Relaxed crystal structures

Sc3Pt4Sn2 (P-62m), relaxed in r2SCAN:
{"group": "P-62m", "cell": {"a": 6.861, "c": 4.249}, "sites": [["Sc", "3f", 0.3815, 0, 0], ["Pt", "1a", 0, 0, 0], ["Sn", "2d", "1/3", "2/3", 0.5], ["Pt", "3g", 0.7601, 0, 0.5]]}

Sc3RhPt2Sn3 (P-62m), relaxed in r2SCAN:
{"group": "P-62m", "cell": {"a": 7.493, "c": 3.534}, "sites": [["Sc", "3f", 0.3943, 0, 0], ["Rh", "1a", 0, 0, 0], ["Pt", "2d", "1/3", "2/3", 0.5], ["Sn", "3g", 0.7299, 0, 0.5]]}

Sc3Rh2PtSn3 (P-62m), relaxed in r2SCAN:
{"group": "P-62m", "cell": {"a": 7.509, "c": 3.502}, "sites": [["Sc", "3f", 0.3923, 0, 0], ["Pt", "1a", 0, 0, 0], ["Rh", "2d", "1/3", "2/3", 0.5], ["Sn", "3g", 0.7199, 0, 0.5]]}

Sc3IrPt2Sn3 (P-62m), relaxed in r2SCAN:
{"group": "P-62m", "cell": {"a": 7.445, "c": 3.616}, "sites": [["Sc", "3f", 0.3928, 0, 0], ["Ir", "1a", 0, 0, 0], ["Pt", "2d", "1/3", "2/3", 0.5], ["Sn", "3g", 0.7299, 0, 0.5]]}

Sc3NiPt2Sn3 (P-62m), relaxed in r2SCAN:
{"group": "P-62m", "cell": {"a": 7.379, "c": 3.565}, "sites": [["Sc", "3f", 0.3953, 0, 0], ["Ni", "1a", 0, 0, 0], ["Pt", "2d", "1/3", "2/3", 0.5], ["Sn", "3g", 0.74, 0, 0.5]]}

Sc3RhPt2Sn3 (P-62m), relaxed in PBE:
{"group": "P-62m", "cell": {"a": 7.552, "c": 3.538}, "sites": [["Sc", "3f", 0.395, 0, 0], ["Rh", "1a", 0, 0, 0], ["Pt", "2d", "1/3", "2/3", 0.5], ["Sn", "3g", 0.7295, 0, 0.5]]}
